Relaxed crystal structures

BaFeO2F (P4/mmm), relaxed in r2SCAN:
{"group": "P4/mmm", "cell": {"a": 3.979, "c": 4.167}, "sites": [["Ba", "1d", 0.5, 0.5, 0.5], ["Fe", "1a", 0, 0, 0], ["O", "2f", 0, 0.5, 0], ["F", "1b", 0, 0, 0.5]]}

BaLaFeO4 (I4mm), relaxed in r2SCAN:
{"group": "I4mm", "cell": {"a": 3.907, "c": 13.523}, "sites": [["Fe", "2a", 0, 0, 0], ["La", "2a", 0, 0, 0.3751], ["Ba", "2a", 0, 0, 0.6601], ["O", "4b", 0, 0.5, 1.0073], ["O", "2a", 0, 0, 0.2097], ["O", "2a", 0, 0, 0.8559]]}

Ba2FeNbO6 (P4/mmm), relaxed in r2SCAN:
{"group": "P4/mmm", "cell": {"a": 4.039, "c": 8.246}, "sites": [["Ba", "2h", 0.5, 0.5, 0.2277], ["Fe", "1a", 0, 0, 0], ["Nb", "1b", 0, 0, 0.5], ["O", "2f", 0, 0.5, 0], ["O", "2e", 0, 0.5, 0.5], ["O", "2g", 0, 0, 0.263]]}

Ba2FeNbO6 (P4/mmm), relaxed in r2SCAN:
{"group": "P4/mmm", "cell": {"a": 5.757, "c": 4.05}, "sites": [["Ba", "2e", 0, 0.5, 0.5], ["Fe", "1a", 0, 0, 0], ["Nb", "1c", 0.5, 0.5, 0], ["O", "1b", 0, 0, 0.5], ["O", "1d", 0.5, 0.5, 0.5], ["O", "4j", 0.2571, 0.2571, 0]]}

Ba2FeTaO6 (P4/mmm), relaxed in r2SCAN:
{"group": "P4/mmm", "cell": {"a": 4.03, "c": 8.279}, "sites": [["Ba", "2h", 0.5, 0.5, 0.2267], ["Fe", "1a", 0, 0, 0], ["Ta", "1b", 0, 0, 0.5], ["O", "2f", 0, 0.5, 0], ["O", "2e", 0, 0.5, 0.5], ["O", "2g", 0, 0, 0.2634]]}

Ba2FeAuO5 (Pmmm), relaxed in r2SCAN:
{"group": "Pmmm", "cell": {"a": 3.868, "b": 4.122, "c": 8.191}, "sites": [["Ba", "2t", 0.5, 0.5, 0.2376], ["Fe", "1a", 0, 0, 0], ["Au", "1c", 0, 0, 0.5], ["O", "1b", 0.5, 0, 0], ["O", "1e", 0, 0.5, 0], ["O", "1g", 0, 0.5, 0.5], ["O", "2q", 0, 0, 0.2503]]}

Ba2FeIO6 (Fm-3m), relaxed in r2SCAN:
{"group": "Fm-3m", "cell": {"a": 8.26}, "sites": [["Ba", "8c", 0.25, 0.25, 0.25], ["Fe", "4a", 0, 0, 0], ["I", "4b", 0.5, 0.5, 0.5], ["O", "24e", 0.2464, 0, 0]]}

Ba2FeIO6 (Cm), relaxed in r2SCAN:
{"group": "Cm", "cell": {"a": 10.537, "b": 5.755, "c": 5.754, "beta": 122.98}, "sites": [["Ba", "2a", 0, 0, 0], ["Ba", "2a", 0.4994, 0, 0.4943], ["Fe", "2a", 0.7315, 0, 0.2235], ["I", "2a", 0.2533, 0, 0.749], ["O", "2a", 0.0385, 0, 0.5442], ["O", "2a", 0.5232, 0, 0.0102], ["O", "4b", 0.2551, 0.2534, 0.503], ["O", "4b", 0.2665, 0.2565, 0.0259]]}

Ba2FeTaO6 (R-3m), relaxed in r2SCAN:
{"group": "R-3m", "cell": {"a": 5.742, "c": 28.273}, "sites": [["Ba", "3a", 0, 0, 0], ["Ba", "3b", 0, 0, 0.5], ["Ba", "6c", 0, 0, 0.2533], ["Ta", "6c", 0, 0, 0.1226], ["Fe", "6c", 0, 0, 0.3702], ["O", "9e", 0.5, 0, 0], ["O", "9d", 0.5, 0, 0.5], ["O", "18h", 0.163, 0.837, 0.0853]]}
